Relaxed surfaces of ThSnPd (F-43m)

Miller indices refer to the conventional cell with roughly a = 6.8 Å. A slab's termination, or an adsorbate's site, needn't be the most stable one. Unless it was free, the lattice is the bulk crystal's, which may come from another functional.

A (100) slab (10 Pd, 10 Sn and 10 Th atoms), relaxed in r2SCAN:
30
Lattice="6.779 0 0 0 6.779 0 0 0 32.5676" pbc="T T F"
Pd 1.695 5.084 8.36
Sn 3.439 0.049 9.493
Sn 6.73 3.34 9.493
Th 6.716 0.063 9.558
Th 3.453 3.326 9.558
Pd 1.695 1.695 11.235
Pd 5.084 5.084 11.235
Sn 6.775 0.004 12.895
Th 0.003 3.393 12.898
Sn 3.394 3.385 12.895
Th 3.387 6.776 12.898
Pd 5.084 1.695 14.575
Pd 1.695 5.084 14.583
Th 0 0 16.284
Sn 3.391 0 16.284
Th 3.389 3.39 16.284
Sn 6.778 3.39 16.284
Pd 1.695 1.695 17.985
Pd 5.084 5.084 17.993
Th 3.387 0.003 19.67
Th 0.003 3.387 19.67
Sn 3.394 3.394 19.673
Sn 6.775 6.775 19.673
Pd 5.084 1.695 21.333
Pd 1.695 5.084 21.333
Th 3.453 3.453 23.01
Th 6.716 6.716 23.01
Sn 6.73 3.439 23.074
Sn 3.439 6.73 23.074
Pd 1.695 1.695 24.208

A (100) slab (5 Pd, 5 Sn and 5 Th atoms), relaxed in r2SCAN with the first 6 atoms held:
15
Lattice="4.7935 0 0 0 4.7935 0 0 0 30.8728" pbc="T T F"
Th 0 0 12.894
Sn 2.397 2.397 12.894
Pd 0 2.397 14.589
Sn 0 0 16.284
Th 2.397 2.397 16.284
Pd 2.397 0 17.979
Pd 0 2.397 8.196
Sn 0 0 9.464
Th 2.397 2.397 9.562
Pd 2.397 0 11.229
Th 0 0 19.666
Sn 2.397 2.397 19.665
Pd 0 2.397 21.322
Th 2.397 2.397 22.993
Sn 0 0 23.064

A (110) slab (6 Pd, 6 Sn and 6 Th atoms), relaxed in r2SCAN:
18
Lattice="4.7935 0 0 0 6.779 0 0 0 27.6037" pbc="T T F"
Sn 0 3.349 7.771
Th 0 6.735 7.871
Pd 2.397 1.623 8.032
Th 2.397 3.385 10.166
Pd 0 5.178 10.2
Sn 2.397 6.752 10.231
Th 0 0.036 12.632
Pd 2.397 1.716 12.588
Sn 0 3.427 12.591
Sn 2.397 0.038 15.012
Th 2.397 3.425 14.972
Pd 0 5.105 15.016
Pd 2.397 1.788 17.404
Sn 0 3.363 17.373
Th 0 6.774 17.438
Pd 0 5.012 19.572
Th 2.397 3.345 19.733
Sn 2.397 6.738 19.833

A (310) slab (10 Pd, 10 Sn and 10 Th atoms), relaxed in r2SCAN:
30
Lattice="6.779 0 0 0 10.7186 0 0 0 25.2667" pbc="T T F"
Sn 3.314 10.716 7.839
Th 6.655 0.167 7.969
Pd 1.764 5.106 8.221
Th 3.474 3.055 8.909
Sn 6.755 3.158 8.871
Pd 5.115 8.687 9.073
Sn 3.483 6.441 9.844
Pd 1.625 1.065 10.043
Th 0.032 6.379 9.962
Pd 5.091 4.264 11.028
Th 3.408 9.629 10.996
Sn 0.027 9.638 11.058
Sn 3.376 2.128 12.119
Pd 1.664 7.498 12.074
Th 6.756 2.139 12.17
Th 3.367 5.364 13.097
Sn 6.766 5.375 13.148
Pd 5.053 0.005 13.193
Pd 1.701 3.239 14.239
Sn 3.417 8.583 14.209
Th 0.018 8.593 14.271
Pd 5.014 6.438 15.224
Th 3.422 1.124 15.305
Sn 0.094 1.062 15.422
Pd 1.725 9.534 16.194
Sn 3.365 4.345 16.396
Th 0.085 4.448 16.358
Pd 5.154 2.397 17.046
Th 3.266 7.336 17.298
Sn 6.703 7.505 17.428

A (210) slab (10 Pd, 10 Sn and 10 Th atoms), relaxed in r2SCAN with the first 12 atoms held:
30
Lattice="6.779 0 0 -3.3895 7.5792 0 0 0 30.0205" pbc="T T F"
Pd -1.695 3.79 12.358
Th 0 1.516 13.115
Sn 3.39 1.516 13.115
Pd 1.695 6.821 13.873
Sn 0 4.548 14.631
Th 3.39 4.548 14.631
Pd 1.695 2.274 15.389
Sn 0 0 16.147
Th 3.39 0 16.147
Pd -1.695 5.305 16.905
Th 0 3.032 17.663
Sn 3.39 3.032 17.663
Pd 5.105 1.957 8.172
Sn -0.063 7.437 8.465
Th -3.312 7.567 8.664
Pd 1.748 5.36 9.546
Sn 0.076 3.072 10
Th 3.419 2.945 10.116
Pd 1.667 0.746 10.872
Th 0.048 6.049 11.563
Sn 3.459 6.037 11.624
Pd 5.06 0.779 18.444
Sn 0.066 6.102 19.181
Th 3.441 6.083 19.207
Pd 1.665 3.804 19.879
Sn 0.072 1.499 20.736
Th 3.49 1.644 20.721
Pd -1.64 6.77 21.259
Th -0.112 4.38 22.029
Sn 3.352 4.548 22.179
